Relaxed surfaces of Cu3VO4 (C2/c)

Miller indices refer to the conventional cell with roughly a = 9.7 Å, b = 4.5 Å, c = 9.7 Å, beta = 118.2°. A slab's termination, or an adsorbate's site, needn't be the most stable one. Unless it was free, the lattice is the bulk crystal's, which may come from another functional.

A (31-2) slab with O added as an adsorbate (18 Cu, 25 O and 6 V atoms, net moment 2 μB), relaxed in r2SCAN with the first 32 atoms held:
49
Lattice="8.2554 0 0 -1.6475 8.6365 0 0 0 23.3457" pbc="T T F"
O 6.468 2.76 6.168
O 4.221 0.079 7.115
O -0.063 7.772 7.43
O 2.364 5.887 7.474
V 6.819 3.148 7.667
Cu -1.033 6.207 7.748
Cu 1.279 4.393 7.782
Cu 1.108 1.009 7.867
Cu 3.696 1.702 7.883
Cu 4.213 5.379 7.893
V 1.618 7.443 7.863
O 0.332 2.812 7.951
O 6.052 4.792 8.017
Cu 4.064 8.511 8.258
O 3.283 3.404 8.473
O 6.024 1.946 8.681
O 1.699 7.532 9.611
O 4.81 7.808 9.834
O 0.594 0.548 9.897
Cu 2.923 0.607 10.195
V 3.223 3.545 10.214
O -1.077 6.393 10.203
Cu 3.652 6.42 10.298
Cu 5.619 1.393 10.423
Cu 0.668 5.711 10.423
Cu 5.938 5.001 10.548
O 2.412 5.029 10.642
V 6.367 7.877 10.632
Cu 0.059 2.178 10.65
O 2.389 2.238 10.949
O 4.781 3.614 11.011
O -0.364 3.889 11.235
O 5.205 1.168 12.238
O 6.213 7.906 12.407
O 3.577 6.957 12.512
O 1.019 8.598 12.794
Cu 7.459 1.035 12.899
Cu 1.878 1.687 13.025
Cu 5.094 2.968 12.97
V -0.271 3.925 12.982
Cu 5.331 6.182 12.999
Cu 0.091 7.038 13.029
V 2.812 8.401 13.099
O -0.875 5.517 13.359
O 1.336 3.462 13.52
O 6.959 2.697 13.628
Cu 2.989 4.168 13.639
O 4.707 4.604 13.764
O 3.151 8.6 14.643

A (31-2) slab with O added as an adsorbate (18 Cu, 25 O and 6 V atoms, net moment 2 μB), relaxed in r2SCAN with the first 32 atoms held:
49
Lattice="8.2554 0 0 -1.6475 8.6365 0 0 0 23.3457" pbc="T T F"
O 6.468 2.76 6.168
O 4.221 0.079 7.115
O -0.063 7.772 7.43
O 2.364 5.887 7.474
V 6.819 3.148 7.667
Cu -1.033 6.207 7.748
Cu 1.279 4.393 7.782
Cu 1.108 1.009 7.867
Cu 3.696 1.702 7.883
Cu 4.213 5.379 7.893
V 1.618 7.443 7.863
O 0.332 2.812 7.951
O 6.052 4.792 8.017
Cu 4.064 8.511 8.258
O 3.283 3.404 8.473
O 6.024 1.946 8.681
O 1.699 7.532 9.611
O 4.81 7.808 9.834
O 0.594 0.548 9.897
Cu 2.923 0.607 10.195
V 3.223 3.545 10.214
O -1.077 6.393 10.203
Cu 3.652 6.42 10.298
Cu 5.619 1.393 10.423
Cu 0.668 5.711 10.423
Cu 5.938 5.001 10.548
O 2.412 5.029 10.642
V 6.367 7.877 10.632
Cu 0.059 2.178 10.65
O 2.389 2.238 10.949
O 4.781 3.614 11.011
O -0.364 3.889 11.235
O 5.369 0.697 12.129
O 6.274 8.045 12.359
O 1.134 8.406 12.673
O 3.497 6.487 12.809
Cu 7.364 1.119 12.864
Cu 2.788 1.665 12.968
V -0.354 4.115 12.98
Cu 5.295 6.044 12.982
Cu -0.075 7.077 12.999
V 2.875 8.168 13.115
Cu 3.111 4.727 13.396
O 7.073 5.625 13.382
O 1.208 4.276 13.48
O 7.062 2.742 13.73
Cu 5.242 2.958 13.767
O 3.475 3.033 13.946
O 3.128 8.575 14.638

A (31-2) slab with O added as an adsorbate (18 Cu, 25 O and 6 V atoms), relaxed in r2SCAN with the first 32 atoms held:
49
Lattice="8.2554 0 0 -1.6475 8.6365 0 0 0 23.3457" pbc="T T F"
O 6.468 2.76 6.168
O 4.221 0.079 7.115
O -0.063 7.772 7.43
O 2.364 5.887 7.474
V 6.819 3.148 7.667
Cu -1.033 6.207 7.748
Cu 1.279 4.393 7.782
Cu 1.108 1.009 7.867
Cu 3.696 1.702 7.883
Cu 4.213 5.379 7.893
V 1.618 7.443 7.863
O 0.332 2.812 7.951
O 6.052 4.792 8.017
Cu 4.064 8.511 8.258
O 3.283 3.404 8.473
O 6.024 1.946 8.681
O 1.699 7.532 9.611
O 4.81 7.808 9.834
O 0.594 0.548 9.897
Cu 2.923 0.607 10.195
V 3.223 3.545 10.214
O -1.077 6.393 10.203
Cu 3.652 6.42 10.298
Cu 5.619 1.393 10.423
Cu 0.668 5.711 10.423
Cu 5.938 5.001 10.548
O 2.412 5.029 10.642
V 6.367 7.877 10.632
Cu 0.059 2.178 10.65
O 2.389 2.238 10.949
O 4.781 3.614 11.011
O -0.364 3.889 11.235
O 5.093 0.732 12.08
O 6.425 8.056 12.415
Cu 5.484 2.769 12.566
O 3.738 6.609 12.685
O 2.568 0.274 12.973
Cu 7.561 1.104 12.988
V -0.323 3.988 12.981
Cu 5.441 5.991 12.959
Cu 1.895 1.988 13.085
Cu 2.556 5.214 13.089
Cu -0.142 7.342 13.127
V 2.686 8.201 13.218
O -1.029 5.558 13.337
O 1.374 3.769 13.422
O 1.505 6.69 13.525
O 6.982 2.712 13.728
O 4.88 0.019 14.632

A (31-2) slab with O added as an adsorbate (18 Cu, 25 O and 6 V atoms), relaxed in r2SCAN with the first 32 atoms held:
49
Lattice="8.2554 0 0 -1.6475 8.6365 0 0 0 23.3457" pbc="T T F"
O 6.468 2.76 6.168
O 4.221 0.079 7.115
O -0.063 7.772 7.43
O 2.364 5.887 7.474
V 6.819 3.148 7.667
Cu -1.033 6.207 7.748
Cu 1.279 4.393 7.782
Cu 1.108 1.009 7.867
Cu 3.696 1.702 7.883
Cu 4.213 5.379 7.893
V 1.618 7.443 7.863
O 0.332 2.812 7.951
O 6.052 4.792 8.017
Cu 4.064 8.511 8.258
O 3.283 3.404 8.473
O 6.024 1.946 8.681
O 1.699 7.532 9.611
O 4.81 7.808 9.834
O 0.594 0.548 9.897
Cu 2.923 0.607 10.195
V 3.223 3.545 10.214
O -1.077 6.393 10.203
Cu 3.652 6.42 10.298
Cu 5.619 1.393 10.423
Cu 0.668 5.711 10.423
Cu 5.938 5.001 10.548
O 2.412 5.029 10.642
V 6.367 7.877 10.632
Cu 0.059 2.178 10.65
O 2.389 2.238 10.949
O 4.781 3.614 11.011
O -0.364 3.889 11.235
O 5.248 1.135 12.231
O 6.228 7.895 12.412
Cu 5.639 2.955 12.755
O 3.239 6.872 12.834
V -0.282 4.204 12.948
Cu 4.816 5.918 12.938
Cu 7.782 0.999 13.086
Cu 2.209 5.319 13.114
Cu -0.255 7.795 13.105
O 6.164 4.732 13.185
O 0.287 5.886 13.155
Cu 2.022 1.894 13.353
O 1.418 3.63 13.416
V 2.952 8.576 13.384
O 2.866 0.242 13.542
O 7.297 2.631 13.721
O 5.346 0.199 14.764

A (11-2) slab (36 Cu, 48 O and 12 V atoms), relaxed in r2SCAN:
96
Lattice="10.6187 0 0 -2.5617 10.5216 0 0 0 24.4583" pbc="T T F"
O 1.869 1.492 7.363
O -0.315 8.464 7.384
Cu -0.536 10.245 7.483
O 5.323 8.732 7.615
O 7.436 1.801 7.897
Cu 5.098 10.514 7.875
O 4.531 1.506 8.028
O 2.587 3.977 8.087
Cu 5.792 2.877 8.294
V 2.972 2.24 8.386
Cu 4.082 4.937 8.356
Cu 1.208 5.115 8.738
Cu 2.446 10.299 8.766
O 10.125 1.734 8.893
V -0.742 7.932 8.923
O 8.361 4.12 8.954
Cu 6.782 5.102 9.04
O -0.311 6.234 9.01
V 4.68 8.029 8.996
O 2.975 8.439 9.032
V 8.568 2.399 9.096
O 5.206 6.219 9.062
Cu 7.828 10.361 9.076
O 8.195 8.462 9.235
O 2.757 1.937 10.12
O 0.26 8.693 10.137
Cu 2.674 0.025 10.155
Cu 9.281 5.441 10.415
Cu 2.058 7.484 10.371
O 5.432 8.664 10.423
Cu 8.047 0.014 10.557
O 0.596 4.139 10.619
O 5.691 0.486 10.709
O 8.11 1.93 10.74
Cu 4.165 5.626 10.655
Cu 7.508 7.474 10.672
Cu 0.615 2.283 10.902
Cu 5.811 2.355 10.877
O 0.701 0.386 11.038
O 5.939 4.196 10.983
O 1.086 6.685 11.83
Cu 3.33 2.426 11.934
O 3.152 4.699 11.893
V 1.421 4.964 11.907
O 8.59 4.673 12.003
O 6.53 6.684 12.11
V 6.914 4.97 12.207
Cu -0.508 7.651 12.229
Cu 4.801 7.651 12.229
O 3.073 8.618 12.348
V 2.689 10.332 12.251
O 3.574 0.107 12.456
Cu 8.834 2.355 12.524
O 9.012 0.082 12.566
O 8.517 8.618 12.628
V -2.437 10.339 12.551
O 0.844 4.395 13.42
O 6.226 0.585 13.475
Cu 6.353 2.426 13.582
Cu 0.931 2.498 13.556
O 4.055 2.85 13.719
O 6.473 4.295 13.75
O 0.95 0.642 13.839
Cu 2.095 7.828 13.786
Cu 5.438 9.676 13.803
Cu 4.118 4.766 13.901
O 4.171 6.638 14.036
Cu 0.321 9.862 14.044
Cu 7.545 7.818 14.087
O 9.408 2.844 14.338
Cu -1.128 4.755 14.304
O -1.276 6.609 14.322
O 1.408 6.841 15.223
V 3.596 2.382 15.362
Cu 1.775 4.942 15.382
O 6.628 6.863 15.427
O -0.704 9.068 15.449
O 4.397 9.083 15.397
Cu 2.82 10.201 15.418
O 3.803 0.661 15.505
V 4.923 7.274 15.463
V -0.273 7.37 15.535
O 2.04 3.047 15.565
Cu 7.157 5.004 15.693
Cu -2.224 10.188 15.721
V 9.192 2.541 16.072
Cu 5.521 10.365 16.103
Cu 6.372 1.904 16.165
O 9.578 0.804 16.371
O 7.634 3.275 16.43
O 4.729 2.98 16.562
Cu 4.505 4.789 16.584
O 4.28 6.57 16.844
Cu -0.479 5.058 16.975
O -0.324 3.289 17.095
O -0.701 6.839 17.075

A (11-2) slab with O added as an adsorbate (36 Cu, 49 O and 12 V atoms, net moment 2 μB), relaxed in r2SCAN with the first 62 atoms held:
97
Lattice="10.6187 0 0 -2.5617 10.5216 0 0 0 24.4583" pbc="T T F"
O 1.869 1.492 6.113
O -0.315 8.464 6.134
Cu -0.536 10.245 6.233
O 5.323 8.732 6.365
O 7.436 1.801 6.647
Cu 5.098 10.514 6.625
O 4.531 1.506 6.778
O 2.587 3.977 6.837
Cu 5.792 2.877 7.044
V 2.972 2.24 7.136
Cu 4.082 4.937 7.106
Cu 1.208 5.115 7.488
Cu 2.446 10.299 7.516
O 10.125 1.734 7.643
O 8.361 4.12 7.704
V -0.742 7.932 7.673
V 4.68 8.029 7.746
V 8.568 2.399 7.846
Cu 6.782 5.102 7.79
O -0.311 6.234 7.76
O 5.206 6.219 7.812
O 2.975 8.439 7.782
Cu 7.828 10.361 7.826
O 8.195 8.462 7.985
Cu 2.674 0.025 8.905
O 2.757 1.937 8.87
O 0.26 8.693 8.887
Cu 2.058 7.484 9.121
Cu 9.281 5.441 9.165
O 5.432 8.664 9.173
Cu 8.047 0.014 9.307
O 0.596 4.139 9.369
Cu 4.165 5.626 9.405
Cu 7.508 7.474 9.422
O 5.691 0.486 9.459
O 8.11 1.93 9.49
Cu 5.811 2.355 9.627
Cu 0.615 2.283 9.652
O 5.939 4.196 9.733
O 0.701 0.386 9.788
O 3.152 4.699 10.643
O 1.086 6.685 10.58
Cu 3.33 2.426 10.684
V 1.421 4.964 10.657
O 8.59 4.673 10.753
O 6.53 6.684 10.86
V 6.914 4.97 10.957
Cu -0.508 7.651 10.979
Cu 4.801 7.651 10.979
V 2.689 10.332 11.001
O 3.073 8.618 11.098
O 3.574 0.107 11.206
O 9.012 0.082 11.316
Cu 8.834 2.355 11.274
V -2.437 10.339 11.301
O 8.517 8.618 11.378
O 6.226 0.585 12.225
O 0.844 4.395 12.17
Cu 6.353 2.426 12.332
Cu 0.931 2.498 12.306
O 6.473 4.295 12.5
O 0.95 0.642 12.589
O 3.972 2.885 12.519
Cu 2.167 7.822 12.561
Cu 4.106 4.793 12.678
Cu 5.65 9.731 12.718
O 4.201 6.665 12.77
Cu 7.606 7.774 12.816
Cu 0.26 9.846 12.77
Cu -1.112 4.715 13.034
O -1.219 6.569 12.983
O 9.392 2.808 13.062
O 1.416 6.939 14.016
O 3.222 0.77 14.204
V 3.441 2.475 14.159
Cu 1.741 5.084 14.175
O 6.758 6.759 14.162
V 5.057 7.208 14.222
O 4.932 8.943 14.226
O -0.764 8.993 14.181
V -0.308 7.305 14.283
O 1.946 3.246 14.386
Cu -2.35 10.036 14.36
Cu 7.16 4.936 14.45
V 9.037 2.363 14.738
O 9.326 0.588 14.791
O 7.474 3.18 15.025
Cu 4.64 0.085 15.094
O 4.618 2.964 15.398
Cu 4.503 4.773 15.407
Cu 5.084 10.514 15.405
O 4.366 6.559 15.611
Cu 6.311 1.893 15.69
Cu -0.584 4.861 15.665
O -0.525 3.06 15.83
O -0.763 6.657 15.767
O 6.027 0.122 16.23

A (11-2) slab with O added as an adsorbate (36 Cu, 49 O and 12 V atoms, net moment 0.1 μB), relaxed in r2SCAN with the first 62 atoms held:
97
Lattice="10.6187 0 0 -2.5617 10.5216 0 0 0 24.4583" pbc="T T F"
O 1.869 1.492 6.113
O -0.315 8.464 6.134
Cu -0.536 10.245 6.233
O 5.323 8.732 6.365
O 7.436 1.801 6.647
Cu 5.098 10.514 6.625
O 4.531 1.506 6.778
O 2.587 3.977 6.837
Cu 5.792 2.877 7.044
V 2.972 2.24 7.136
Cu 4.082 4.937 7.106
Cu 1.208 5.115 7.488
Cu 2.446 10.299 7.516
O 10.125 1.734 7.643
O 8.361 4.12 7.704
V -0.742 7.932 7.673
V 4.68 8.029 7.746
V 8.568 2.399 7.846
Cu 6.782 5.102 7.79
O -0.311 6.234 7.76
O 5.206 6.219 7.812
O 2.975 8.439 7.782
Cu 7.828 10.361 7.826
O 8.195 8.462 7.985
Cu 2.674 0.025 8.905
O 2.757 1.937 8.87
O 0.26 8.693 8.887
Cu 2.058 7.484 9.121
Cu 9.281 5.441 9.165
O 5.432 8.664 9.173
Cu 8.047 0.014 9.307
O 0.596 4.139 9.369
Cu 4.165 5.626 9.405
Cu 7.508 7.474 9.422
O 5.691 0.486 9.459
O 8.11 1.93 9.49
Cu 5.811 2.355 9.627
Cu 0.615 2.283 9.652
O 5.939 4.196 9.733
O 0.701 0.386 9.788
O 3.152 4.699 10.643
O 1.086 6.685 10.58
Cu 3.33 2.426 10.684
V 1.421 4.964 10.657
O 8.59 4.673 10.753
O 6.53 6.684 10.86
V 6.914 4.97 10.957
Cu -0.508 7.651 10.979
Cu 4.801 7.651 10.979
V 2.689 10.332 11.001
O 3.073 8.618 11.098
O 3.574 0.107 11.206
O 9.012 0.082 11.316
Cu 8.834 2.355 11.274
V -2.437 10.339 11.301
O 8.517 8.618 11.378
O 6.226 0.585 12.225
O 0.844 4.395 12.17
Cu 6.353 2.426 12.332
Cu 0.931 2.498 12.306
O 6.473 4.295 12.5
O 0.95 0.642 12.589
O 4.014 2.919 12.474
Cu 2.224 7.88 12.62
Cu 4.123 4.817 12.674
Cu 5.814 9.659 12.747
O 4.252 6.681 12.791
Cu 7.672 7.737 12.826
Cu 0.312 9.862 12.8
O -1.151 6.579 12.999
O 9.362 2.809 13.089
Cu -1.095 4.717 13.059
Cu 5.35 0.058 13.917
O 1.474 6.925 14.031
O 3.44 0.812 14.131
V 3.466 2.484 14.113
Cu 1.778 5.052 14.158
O 6.837 6.703 14.165
V 5.143 7.168 14.243
O -0.717 9.017 14.195
O 1.923 3.189 14.325
V -0.242 7.333 14.296
O 5.103 8.902 14.261
Cu -2.293 10.073 14.392
Cu 7.236 4.907 14.507
V 9.077 2.387 14.791
O 9.401 0.626 14.889
O 7.519 3.189 15.156
Cu 7.671 0.043 15.339
O 4.618 2.959 15.387
Cu 4.522 4.763 15.419
Cu 6.243 1.878 15.554
O 4.442 6.544 15.638
O 5.895 0.083 15.738
Cu -0.536 4.898 15.681
O -0.462 3.104 15.845
O -0.707 6.694 15.779

A (11-2) slab with O added as an adsorbate (36 Cu, 49 O and 12 V atoms, net moment 2 μB), relaxed in r2SCAN with the first 62 atoms held:
97
Lattice="10.6187 0 0 -2.5617 10.5216 0 0 0 24.4583" pbc="T T F"
O 1.869 1.492 6.113
O -0.315 8.464 6.134
Cu -0.536 10.245 6.233
O 5.323 8.732 6.365
O 7.436 1.801 6.647
Cu 5.098 10.514 6.625
O 4.531 1.506 6.778
O 2.587 3.977 6.837
Cu 5.792 2.877 7.044
V 2.972 2.24 7.136
Cu 4.082 4.937 7.106
Cu 1.208 5.115 7.488
Cu 2.446 10.299 7.516
O 10.125 1.734 7.643
O 8.361 4.12 7.704
V -0.742 7.932 7.673
V 4.68 8.029 7.746
V 8.568 2.399 7.846
Cu 6.782 5.102 7.79
O -0.311 6.234 7.76
O 5.206 6.219 7.812
O 2.975 8.439 7.782
Cu 7.828 10.361 7.826
O 8.195 8.462 7.985
Cu 2.674 0.025 8.905
O 2.757 1.937 8.87
O 0.26 8.693 8.887
Cu 2.058 7.484 9.121
Cu 9.281 5.441 9.165
O 5.432 8.664 9.173
Cu 8.047 0.014 9.307
O 0.596 4.139 9.369
Cu 4.165 5.626 9.405
Cu 7.508 7.474 9.422
O 5.691 0.486 9.459
O 8.11 1.93 9.49
Cu 5.811 2.355 9.627
Cu 0.615 2.283 9.652
O 5.939 4.196 9.733
O 0.701 0.386 9.788
O 3.152 4.699 10.643
O 1.086 6.685 10.58
Cu 3.33 2.426 10.684
V 1.421 4.964 10.657
O 8.59 4.673 10.753
O 6.53 6.684 10.86
V 6.914 4.97 10.957
Cu -0.508 7.651 10.979
Cu 4.801 7.651 10.979
V 2.689 10.332 11.001
O 3.073 8.618 11.098
O 3.574 0.107 11.206
O 9.012 0.082 11.316
Cu 8.834 2.355 11.274
V -2.437 10.339 11.301
O 8.517 8.618 11.378
O 6.226 0.585 12.225
O 0.844 4.395 12.17
Cu 6.353 2.426 12.332
Cu 0.931 2.498 12.306
O 6.473 4.295 12.5
O 0.95 0.642 12.589
O 4.049 2.864 12.472
Cu 2.134 7.86 12.567
Cu 4.124 4.767 12.652
O 4.194 6.633 12.734
Cu 5.571 9.727 12.673
Cu 7.576 7.833 12.844
Cu 0.313 9.853 12.803
Cu -1.126 4.739 13.04
O -1.246 6.592 13.032
O 9.383 2.832 13.062
O 1.427 6.851 13.975
V 3.548 2.402 14.103
Cu 1.784 4.957 14.127
O 4.565 9.027 14.094
O 3.682 0.698 14.156
O 6.663 6.871 14.179
V 4.948 7.266 14.178
O -0.719 9.015 14.205
Cu 2.726 10.096 14.186
O 1.987 3.066 14.304
V -0.273 7.318 14.286
Cu 7.13 5.035 14.44
Cu -2.311 10.062 14.363
V 9.065 2.422 14.75
O 9.39 0.637 14.823
O 7.522 3.293 15.072
Cu 7.705 0.107 15.347
O 4.658 3.001 15.349
Cu 4.442 4.809 15.342
Cu 6.299 1.97 15.528
O 4.259 6.598 15.556
Cu -0.52 4.896 15.675
O -0.461 3.101 15.818
O -0.702 6.69 15.786
O 5.962 0.204 15.861

A (11-2) slab with O added as an adsorbate (36 Cu, 49 O and 12 V atoms, net moment 2 μB), relaxed in r2SCAN with the first 62 atoms held:
97
Lattice="10.6187 0 0 -2.5617 10.5216 0 0 0 24.4583" pbc="T T F"
O 1.869 1.492 6.113
O -0.315 8.464 6.134
Cu -0.536 10.245 6.233
O 5.323 8.732 6.365
O 7.436 1.801 6.647
Cu 5.098 10.514 6.625
O 4.531 1.506 6.778
O 2.587 3.977 6.837
Cu 5.792 2.877 7.044
V 2.972 2.24 7.136
Cu 4.082 4.937 7.106
Cu 1.208 5.115 7.488
Cu 2.446 10.299 7.516
O 10.125 1.734 7.643
O 8.361 4.12 7.704
V -0.742 7.932 7.673
V 4.68 8.029 7.746
V 8.568 2.399 7.846
Cu 6.782 5.102 7.79
O -0.311 6.234 7.76
O 5.206 6.219 7.812
O 2.975 8.439 7.782
Cu 7.828 10.361 7.826
O 8.195 8.462 7.985
Cu 2.674 0.025 8.905
O 2.757 1.937 8.87
O 0.26 8.693 8.887
Cu 2.058 7.484 9.121
Cu 9.281 5.441 9.165
O 5.432 8.664 9.173
Cu 8.047 0.014 9.307
O 0.596 4.139 9.369
Cu 4.165 5.626 9.405
Cu 7.508 7.474 9.422
O 5.691 0.486 9.459
O 8.11 1.93 9.49
Cu 5.811 2.355 9.627
Cu 0.615 2.283 9.652
O 5.939 4.196 9.733
O 0.701 0.386 9.788
O 3.152 4.699 10.643
O 1.086 6.685 10.58
Cu 3.33 2.426 10.684
V 1.421 4.964 10.657
O 8.59 4.673 10.753
O 6.53 6.684 10.86
V 6.914 4.97 10.957
Cu -0.508 7.651 10.979
Cu 4.801 7.651 10.979
V 2.689 10.332 11.001
O 3.073 8.618 11.098
O 3.574 0.107 11.206
O 9.012 0.082 11.316
Cu 8.834 2.355 11.274
V -2.437 10.339 11.301
O 8.517 8.618 11.378
O 6.226 0.585 12.225
O 0.844 4.395 12.17
Cu 6.353 2.426 12.332
Cu 0.931 2.498 12.306
O 6.473 4.295 12.5
O 0.95 0.642 12.589
O 4.014 2.887 12.537
Cu 2.103 7.715 12.522
Cu 5.381 9.799 12.57
Cu 4.039 4.794 12.7
O 4.092 6.682 12.749
Cu 7.542 7.912 12.842
Cu 0.423 9.743 12.773
O -1.304 6.488 13.044
O 9.358 2.735 13.14
Cu 9.349 4.633 13.05
O 1.419 6.633 13.956
Cu 1.806 4.785 14.125
O 6.497 7.069 14.128
Cu 2.787 10.193 14.134
V 3.503 2.385 14.166
V 4.792 7.4 14.187
O -0.414 8.842 14.225
O 4.453 9.204 14.19
O 3.797 0.702 14.262
O 1.876 2.893 14.311
Cu 6.748 5.106 14.26
V -0.253 7.091 14.293
Cu -1.842 9.947 14.519
V 9.277 2.117 14.822
Cu 6.023 10.042 14.864
O 7.636 1.688 15.12
O 10.087 0.58 15.171
Cu 4.205 4.931 15.399
Cu 6.233 2.758 15.494
O 4.399 3.113 15.521
O 4.148 6.73 15.582
O -0.754 6.446 15.763
O 9.759 3.283 15.91
O 7.032 4.427 15.941
Cu 8.794 4.93 15.893

A (11-2) slab (36 Cu, 48 O and 12 V atoms), relaxed in r2SCAN with the first 62 atoms held:
96
Lattice="10.6187 0 0 -2.5617 10.5216 0 0 0 24.4583" pbc="T T F"
O 1.869 1.492 6.113
O -0.315 8.464 6.134
Cu -0.536 10.245 6.233
O 5.323 8.732 6.365
O 7.436 1.801 6.647
Cu 5.098 10.514 6.625
O 4.531 1.506 6.778
O 2.587 3.977 6.837
Cu 5.792 2.877 7.044
V 2.972 2.24 7.136
Cu 4.082 4.937 7.106
Cu 1.208 5.115 7.488
Cu 2.446 10.299 7.516
O 10.125 1.734 7.643
O 8.361 4.12 7.704
V -0.742 7.932 7.673
V 4.68 8.029 7.746
V 8.568 2.399 7.846
Cu 6.782 5.102 7.79
O -0.311 6.234 7.76
O 5.206 6.219 7.812
O 2.975 8.439 7.782
Cu 7.828 10.361 7.826
O 8.195 8.462 7.985
Cu 2.674 0.025 8.905
O 2.757 1.937 8.87
O 0.26 8.693 8.887
Cu 2.058 7.484 9.121
Cu 9.281 5.441 9.165
O 5.432 8.664 9.173
Cu 8.047 0.014 9.307
O 0.596 4.139 9.369
Cu 4.165 5.626 9.405
Cu 7.508 7.474 9.422
O 5.691 0.486 9.459
O 8.11 1.93 9.49
Cu 5.811 2.355 9.627
Cu 0.615 2.283 9.652
O 5.939 4.196 9.733
O 0.701 0.386 9.788
O 3.152 4.699 10.643
O 1.086 6.685 10.58
Cu 3.33 2.426 10.684
V 1.421 4.964 10.657
O 8.59 4.673 10.753
O 6.53 6.684 10.86
V 6.914 4.97 10.957
Cu -0.508 7.651 10.979
Cu 4.801 7.651 10.979
V 2.689 10.332 11.001
O 3.073 8.618 11.098
O 3.574 0.107 11.206
O 9.012 0.082 11.316
Cu 8.834 2.355 11.274
V -2.437 10.339 11.301
O 8.517 8.618 11.378
O 6.226 0.585 12.225
O 0.844 4.395 12.17
Cu 6.353 2.426 12.332
Cu 0.931 2.498 12.306
O 6.473 4.295 12.5
O 0.95 0.642 12.589
O 3.884 2.895 12.578
Cu 2.149 7.83 12.557
Cu 4.063 4.779 12.731
Cu 5.711 9.63 12.687
O 4.216 6.644 12.811
Cu 7.598 7.77 12.847
Cu 0.29 9.867 12.794
O -1.225 6.584 13.03
O 9.433 2.837 13.059
Cu -1.1 4.738 13.061
Cu 5.193 0.476 13.823
O 1.424 6.901 14.009
Cu 1.677 5.011 14.143
V 3.278 2.472 14.199
O 6.713 6.761 14.195
V 5.025 7.268 14.236
O -0.741 9.022 14.19
O 4.768 9.022 14.183
O 3.418 0.772 14.346
O 1.711 3.1 14.304
V -0.282 7.339 14.297
Cu 7.265 4.923 14.437
Cu -2.331 10.061 14.373
Cu 7.519 0.314 14.808
V 9.228 2.423 14.771
O 9.422 0.686 14.897
O 7.616 3.109 15.09
Cu 5.899 2.699 15.228
Cu 4.182 4.869 15.475
O 4.166 3.048 15.65
O 4.324 6.656 15.637
Cu -0.547 4.948 15.73
O -0.729 6.74 15.807
O -0.441 3.166 15.941
